Relaxed structures: Re(0001) on SnO2-ended BaSnO3(001) (cubic perovskite structure)

The metal film is strained to fit the substrate, and the learned potential PET-MAD placed it. DFT then relaxed the substrate's upper half and the film's two nearest planes, with the rest of the film rigid.

The interface (12 Ba, 36 O, 60 Re and 12 Sn atoms), relaxed in r2SCAN+rVV10:
120
Lattice="-8.2366 0 0 -4.1183 -12.3549 0 0 0 26.2039" pbc="T T F"
O -10.296 -10.295 5.5
O -6.177 -10.295 5.5
O -6.177 -6.177 5.5
O -2.059 -6.177 5.5
O -6.177 -2.059 5.5
O -2.059 -2.059 5.5
Ba -8.236 -8.237 5.596
Ba -4.118 -8.237 5.596
Ba -8.236 -4.119 5.596
Ba -4.118 -4.119 5.596
Ba -4.118 0 5.596
Ba 0 0 5.596
Sn -10.296 -10.296 7.538
O -8.237 -10.296 7.538
Sn -6.178 -10.296 7.538
O -4.118 -10.296 7.538
O -10.296 -8.237 7.538
O -6.177 -8.237 7.538
O -8.237 -6.178 7.538
Sn -6.177 -6.178 7.538
O -4.118 -6.178 7.538
Sn -2.059 -6.178 7.538
O -6.177 -4.118 7.538
O -2.059 -4.118 7.538
O -8.237 -2.059 7.538
Sn -6.178 -2.059 7.538
O -4.118 -2.059 7.538
Sn -2.059 -2.059 7.538
O -6.178 0 7.538
O -2.059 0 7.538
Ba -4.119 -8.231 9.543
Ba -8.236 -4.116 9.55
Ba -4.118 -12.348 9.615
O -10.166 -10.258 9.624
O -6.307 -10.257 9.624
Ba -8.237 -8.26 9.596
O -6.179 -6.161 9.631
O -2.06 -6.162 9.631
Ba -4.119 -4.091 9.599
O -6.046 -2.091 9.628
O -2.186 -2.093 9.63
Ba -8.236 -12.341 9.696
O -4.118 -10.241 11.214
O -8.232 -2.12 11.248
Sn -10.32 -10.239 11.677
Sn -6.154 -10.239 11.678
Sn -6.184 -6.169 11.678
Sn -2.059 -6.171 11.677
Sn -6.197 -2.075 11.678
Sn -2.034 -2.077 11.68
O -10.157 -12.349 11.785
O -6.318 -12.35 11.787
O -8.238 -10.286 11.831
O -9.824 -8.11 11.8
O -6.658 -8.107 11.801
O -4.122 -6.796 11.821
O -8.24 -5.539 11.85
O -5.727 -4.211 11.823
O -2.519 -4.216 11.826
O -4.119 -2.064 11.874
Re -8.245 -10.033 14.004
Re -6.858 -7.62 14.05
Re -4.122 -7.345 14.003
Re -5.521 -4.788 14.045
Re -2.726 -4.792 14.046
Re -4.123 -2.387 14.022
Re -9.629 -7.618 14.052
Re -8.244 -5.133 14.064
Re -5.579 -0.033 14.057
Re -2.673 -0.03 14.057
Re -11.065 -9.932 14.234
Re -5.43 -9.929 14.237
Re -6.968 -2.544 14.225
Re -1.295 -2.538 14.231
Re -8.244 -0.048 14.203
Re -5.501 -6.608 16.109
Re -2.751 -6.61 16.11
Re -10.964 -11.57 16.237
Re -8.246 -11.559 16.157
Re -5.526 -11.572 16.237
Re -9.601 -9.076 16.196
Re -6.891 -9.074 16.196
Re -8.244 -6.622 16.161
Re -9.627 -4.185 16.222
Re -6.86 -4.186 16.219
Re -4.125 -4.17 16.188
Re -5.475 -1.672 16.177
Re -2.78 -1.672 16.18
Re -4.128 -9.003 16.29
Re -8.245 -1.639 16.276
Re -10.982 -9.941 18.455
Re -8.236 -9.941 18.455
Re -5.491 -9.941 18.455
Re -9.609 -7.47 18.455
Re -6.864 -7.47 18.455
Re -4.118 -7.47 18.455
Re -8.236 -4.999 18.455
Re -5.491 -4.999 18.455
Re -2.745 -4.999 18.455
Re -6.864 -2.528 18.455
Re -4.118 -2.528 18.455
Re -1.372 -2.528 18.455
Re -8.236 -0.057 18.455
Re -5.491 -0.057 18.455
Re -2.745 -0.057 18.455
Re -10.982 -11.589 20.68
Re -8.236 -11.589 20.68
Re -5.491 -11.589 20.68
Re -9.609 -9.117 20.68
Re -6.863 -9.117 20.68
Re -4.118 -9.117 20.68
Re -8.236 -6.647 20.68
Re -5.491 -6.647 20.68
Re -2.745 -6.647 20.68
Re -9.609 -4.176 20.68
Re -6.863 -4.176 20.68
Re -4.118 -4.176 20.68
Re -8.236 -1.705 20.68
Re -5.491 -1.705 20.68
Re -2.745 -1.705 20.68

The substrate's slab alone (12 Ba, 36 O and 12 Sn atoms), relaxed in r2SCAN+rVV10:
60
Lattice="-8.2366 0 0 -4.1183 -12.3549 0 0 0 26.2039" pbc="T T F"
O -10.296 -10.295 5.5
O -6.177 -10.295 5.5
O -6.177 -6.177 5.5
O -2.059 -6.177 5.5
O -6.177 -2.059 5.5
O -2.059 -2.059 5.5
Ba -8.236 -8.237 5.596
Ba -4.118 -8.237 5.596
Ba -8.236 -4.119 5.596
Ba -4.118 -4.119 5.596
Ba -4.118 0 5.596
Ba 0 0 5.596
Sn -10.296 -10.296 7.538
O -8.237 -10.296 7.538
Sn -6.178 -10.296 7.538
O -4.118 -10.296 7.538
O -10.296 -8.237 7.538
O -6.177 -8.237 7.538
O -8.237 -6.178 7.538
Sn -6.177 -6.178 7.538
O -4.118 -6.178 7.538
Sn -2.059 -6.178 7.538
O -6.177 -4.118 7.538
O -2.059 -4.118 7.538
O -8.237 -2.059 7.538
Sn -6.178 -2.059 7.538
O -4.118 -2.059 7.538
Sn -2.059 -2.059 7.538
O -6.178 0 7.538
O -2.059 0 7.538
O -10.296 -10.296 9.612
O -6.178 -10.296 9.612
O -6.178 -6.178 9.612
O -2.059 -6.178 9.612
O -6.178 -2.06 9.612
O -2.059 -2.06 9.612
Ba -8.237 -8.237 9.662
Ba -4.119 -8.237 9.662
Ba -8.237 -4.119 9.662
Ba -4.119 -4.119 9.662
Ba -4.119 0 9.662
Ba 0 0 9.662
Sn -10.296 -10.297 11.629
Sn -6.178 -10.297 11.629
Sn -6.178 -6.179 11.629
Sn -2.06 -6.179 11.629
Sn -6.178 -2.06 11.629
Sn -2.06 -2.06 11.629
O -8.237 -10.297 11.654
O -4.119 -10.297 11.654
O -10.296 -8.238 11.653
O -6.178 -8.238 11.653
O -8.237 -6.179 11.654
O -4.119 -6.179 11.654
O -6.178 -4.119 11.653
O -2.06 -4.119 11.653
O -8.237 -2.061 11.654
O -4.119 -2.061 11.654
O -6.178 -0.001 11.653
O -2.06 -0.001 11.653

The strained film alone (60 Re atoms), relaxed in r2SCAN+rVV10:
60
Lattice="-8.2366 0 0 -4.1183 -12.3549 0 0 0 26.2039" pbc="T T F"
Re -9.57 -12.098 14.043
Re -6.825 -12.098 14.043
Re -4.079 -12.098 14.043
Re -10.943 -9.627 14.043
Re -8.198 -9.627 14.043
Re -5.452 -9.627 14.043
Re -9.57 -7.156 14.043
Re -6.825 -7.156 14.043
Re -4.079 -7.156 14.043
Re -8.198 -4.685 14.043
Re -5.452 -4.685 14.043
Re -2.706 -4.685 14.043
Re -6.825 -2.214 14.043
Re -4.079 -2.214 14.043
Re -1.334 -2.214 14.043
Re -10.946 -11.27 16.105
Re -8.2 -11.27 16.105
Re -5.455 -11.27 16.105
Re -9.573 -8.799 16.105
Re -6.828 -8.799 16.105
Re -4.082 -8.799 16.105
Re -8.2 -6.328 16.105
Re -5.455 -6.328 16.105
Re -2.709 -6.328 16.105
Re -6.828 -3.857 16.105
Re -4.082 -3.857 16.105
Re -1.337 -3.857 16.105
Re -8.2 -1.386 16.105
Re -5.455 -1.386 16.105
Re -2.709 -1.386 16.105
Re -9.562 -12.114 18.368
Re -6.816 -12.114 18.368
Re -4.071 -12.114 18.368
Re -10.934 -9.643 18.368
Re -8.189 -9.643 18.368
Re -5.443 -9.643 18.368
Re -9.562 -7.172 18.368
Re -6.816 -7.172 18.368
Re -4.071 -7.172 18.368
Re -8.189 -4.701 18.368
Re -5.443 -4.701 18.368
Re -2.698 -4.701 18.368
Re -6.816 -2.23 18.368
Re -4.071 -2.23 18.368
Re -1.325 -2.23 18.368
Re -10.934 -11.291 20.593
Re -8.189 -11.291 20.593
Re -5.443 -11.291 20.593
Re -9.562 -8.82 20.593
Re -6.816 -8.82 20.593
Re -4.071 -8.82 20.593
Re -8.189 -6.349 20.593
Re -5.443 -6.349 20.593
Re -2.698 -6.349 20.593
Re -6.816 -3.878 20.593
Re -4.071 -3.878 20.593
Re -1.325 -3.878 20.593
Re -8.189 -1.407 20.593
Re -5.443 -1.407 20.593
Re -2.698 -1.407 20.593
